Relaxed structures from a DFT study of these cases:
- the reaction Ni* + 2 Cl* + en(g) → Ni vacancy + NiCl2(en)(g) (en = ethylenediamine) at a top Ni atom (originally bonded to 5 Cl) on NiCl2(10-14)
- the etch reaction NiCl2(s) + en(g) → NiCl2(en)(g) (en = ethylenediamine) of bulk NiCl2 (R-3m)
- a top Ni atom (originally bonded to 5 Cl) carrying 1 en (en = ethylenediamine) on NiCl2(10-14)
- the reaction Ni* + 2 Cl* → Ni vacancy + NiCl2(g) at a top Ni atom (originally bonded to 5 Cl) on NiCl2(10-14)
- the reaction Ni* + en(g) → Ni(en)* (en = ethylenediamine) at a top Ni atom (originally bonded to 5 Cl) on NiCl2(10-14)
- the reaction Ni(en)* + 2 Cl* → Ni vacancy + NiCl2(en)(g) (en = ethylenediamine) at a top Ni atom (originally bonded to 5 Cl) on NiCl2(10-14)

They can include metastable forms and reference structures, such as a clean host or a free molecule. Learned potentials proposed many of the starting structures, and made any amorphous part.

A slab (C2Cl48H8N2Ni24, net moment 48 μB), relaxed in r2SCAN+rVV10 with the first 18 atoms held:
84
Lattice="12.4831 0 0 -4.6805 11.5724 0 0 0 27.5" pbc="T T F"
Cl 9.55 1.821 6
Cl 6.689 3.749 6
Cl 3.828 5.678 6
Cl 0.968 7.607 6
Cl -1.893 9.536 6
Cl 7.73 11.464 6
Cl 4.924 1.132 6.312
Cl 2.064 3.06 6.312
Cl -0.797 4.989 6.312
Cl 8.825 6.918 6.312
Cl 5.965 8.847 6.312
Cl 3.104 10.775 6.312
Ni 7.295 1.563 6.384
Ni 4.435 3.492 6.384
Ni 1.574 5.42 6.384
Ni -1.287 7.349 6.384
Ni 8.336 9.278 6.384
Ni 5.475 11.207 6.384
Cl 2.517 0.644 8.748
Ni 4.869 1.049 8.716
Cl 7.225 1.46 8.704
Ni 2.002 2.972 8.717
Cl 4.364 3.386 8.701
Ni -0.862 4.896 8.723
Cl 1.501 5.31 8.7
Ni 8.764 6.824 8.723
Cl -1.361 7.238 8.701
Ni 5.906 8.757 8.718
Cl 8.262 9.169 8.7
Ni 3.048 10.693 8.716
Cl 5.403 11.102 8.702
Cl -0.35 2.57 8.762
Cl 9.272 4.495 8.767
Cl 6.415 6.426 8.763
Cl 3.555 8.36 8.75
Cl 0.696 10.289 8.751
Ni 2.479 0.581 11.133
Cl 4.82 0.978 11.105
Cl 1.965 2.903 11.105
Cl -0.89 4.838 11.109
Cl 8.72 6.776 11.109
Ni 3.512 8.302 11.135
Cl 5.858 8.696 11.107
Ni 0.655 10.228 11.135
Cl 3 10.622 11.105
Cl 0.129 0.159 11.166
Ni -0.395 2.507 11.157
Cl 6.87 4.05 11.249
Ni 9.226 4.428 11.16
Cl 4.002 5.967 11.164
Ni 6.374 6.361 11.159
Cl 1.149 7.884 11.169
Cl -1.703 9.808 11.168
Cl 9.759 2.099 11.25
Ni 0.068 0.056 13.472
Cl 9.223 4.435 13.528
Ni 3.927 5.865 13.468
Ni 1.082 7.791 13.48
Ni -1.763 9.71 13.481
Cl 2.438 0.486 13.561
Cl -0.361 2.416 13.574
Cl 6.275 6.347 13.581
Cl 3.439 8.226 13.56
Cl 0.599 10.144 13.559
Cl 7.366 1.654 13.685
Ni 9.664 2.049 13.677
Ni 6.854 3.935 13.673
Cl 4.484 3.678 13.849
Cl 1.674 5.609 13.898
Cl -1.166 7.527 13.91
Cl 8.475 9.442 13.897
Cl 5.637 11.335 13.878
N 9.822 2.261 15.732
N 6.887 3.994 15.743
H 10.524 2.981 15.886
H 6.432 4.882 15.941
H 10.265 1.373 15.958
H 6.21 3.275 15.987
H 8.826 4.595 16.252
H 7.922 1.725 16.403
C 8.085 3.874 16.604
C 8.682 2.468 16.652
H 7.815 4.158 17.626
H 9.013 2.278 17.677

A slab (C2Cl48H8N2Ni24, net moment 48 μB), relaxed in r2SCAN+rVV10 with the first 18 atoms held:
84
Lattice="12.4831 0 0 -4.6805 11.5724 0 0 0 27.5" pbc="T T F"
Cl 9.55 1.821 6
Cl 6.689 3.749 6
Cl 3.828 5.678 6
Cl 0.968 7.607 6
Cl -1.893 9.536 6
Cl 7.73 11.464 6
Cl 4.924 1.132 6.312
Cl 2.064 3.06 6.312
Cl -0.797 4.989 6.312
Cl 8.825 6.918 6.312
Cl 5.965 8.847 6.312
Cl 3.104 10.775 6.312
Ni 7.295 1.563 6.384
Ni 4.435 3.492 6.384
Ni 1.574 5.42 6.384
Ni -1.287 7.349 6.384
Ni 8.336 9.278 6.384
Ni 5.475 11.207 6.384
Ni 4.863 1.044 8.718
Cl 7.223 1.456 8.702
Ni 2.001 2.97 8.721
Cl 4.362 3.385 8.7
Ni -0.857 4.896 8.721
Cl 1.501 5.313 8.701
Cl 6.413 6.433 8.748
Ni 8.767 6.829 8.716
Cl -1.36 7.242 8.701
Ni 5.909 8.764 8.716
Cl 8.263 9.173 8.702
Cl 0.697 10.284 8.749
Ni 3.048 10.692 8.717
Cl 5.405 11.101 8.704
Cl 2.515 0.642 8.766
Cl -0.347 2.566 8.765
Cl 9.277 4.497 8.766
Cl 3.557 8.36 8.753
Cl 4.829 0.974 11.108
Cl 1.974 2.913 11.108
Cl -0.897 4.845 11.107
Ni 6.369 6.37 11.131
Cl 8.714 6.768 11.104
Ni 3.516 8.301 11.136
Cl 5.86 8.691 11.108
Ni 0.659 10.224 11.132
Cl 3.001 10.621 11.107
Cl 0.14 0.175 11.245
Ni 2.469 0.582 11.16
Cl 9.731 2.12 11.245
Ni -0.392 2.5 11.158
Cl 6.861 4.033 11.163
Ni 9.235 4.433 11.156
Cl 4.006 5.957 11.169
Cl 1.159 7.877 11.169
Cl -1.692 9.806 11.163
Cl -0.388 2.494 13.526
Ni 6.784 3.933 13.467
Ni 3.939 5.857 13.481
Ni 1.096 7.78 13.482
Ni -1.76 9.695 13.466
Cl 2.488 0.48 13.582
Cl 9.137 4.422 13.569
Cl 6.296 6.292 13.555
Cl 3.457 8.213 13.562
Cl 0.616 10.128 13.557
Ni 0.038 0.114 13.672
Ni 9.715 2.009 13.674
Cl 5.533 11.307 13.678
Cl 8.485 9.393 13.847
Cl 7.352 1.753 13.876
Cl 4.531 3.677 13.896
Cl 1.691 5.597 13.91
Cl -1.149 7.511 13.896
N 0.069 0.161 15.744
N 9.854 2.238 15.73
H 10.262 3.157 15.883
H 1.059 0.056 15.95
H 8.865 2.321 15.954
H 7.445 10.84 15.978
H -0.092 2.182 16.262
H 10.061 0.276 16.401
C -0.488 1.225 16.608
C 10.468 1.257 16.651
H -0.128 1.075 17.63
H 10.165 1.494 17.676

A molecule (C2H8N2), relaxed in r2SCAN+rVV10:
12
C2H8N2
N -0.659 1.284 -0.693
C -0.36 -0.142 -0.806
C 0.63 -0.591 0.254
N 0.248 -0.121 1.584
H 0.191 1.81 -0.53
H -1.071 1.631 -1.549
H -1.297 -0.696 -0.678
H 0.051 -0.436 -1.783
H 0.718 -1.684 0.175
H 1.618 -0.178 0.017
H 0.686 -0.683 2.301
H -0.754 -0.194 1.708

A molecule (C2Cl2H8N2Ni, net moment 2 μB), relaxed in r2SCAN+rVV10:
15
C2Cl2H8N2Ni
Ni -0.693 1.287 -0.884
Cl -0.666 2.96 0.521
Cl -1.146 0.399 -2.828
N 1.17 0.533 -0.58
C 0.974 -0.802 0.015
C -0.155 -0.718 1.026
N -1.354 -0.19 0.347
H 1.661 1.158 0.052
H 1.689 0.476 -1.449
H 0.696 -1.477 -0.797
H 1.881 -1.188 0.488
H -0.33 -1.694 1.485
H 0.104 -0.008 1.815
H -2.029 0.164 1.015
H -1.803 -0.898 -0.226

A molecule (C2Cl2H8N2Ni), relaxed in r2SCAN+rVV10:
15
C2Cl2H8N2Ni
Ni -0.583 -1.355 0.427
Cl -2.177 -2.525 -0.38
Cl -0.055 -2.683 2.013
N 0.823 -0.186 1.011
C 0.685 1.145 0.383
C 0.2 0.904 -1.033
N -0.928 -0.045 -0.932
H 1.697 -0.641 0.757
H 0.803 -0.162 2.027
H -0.067 1.698 0.948
H 1.615 1.718 0.401
H 0.983 0.422 -1.621
H -0.077 1.836 -1.531
H -1.797 0.418 -0.673
H -1.122 -0.543 -1.797
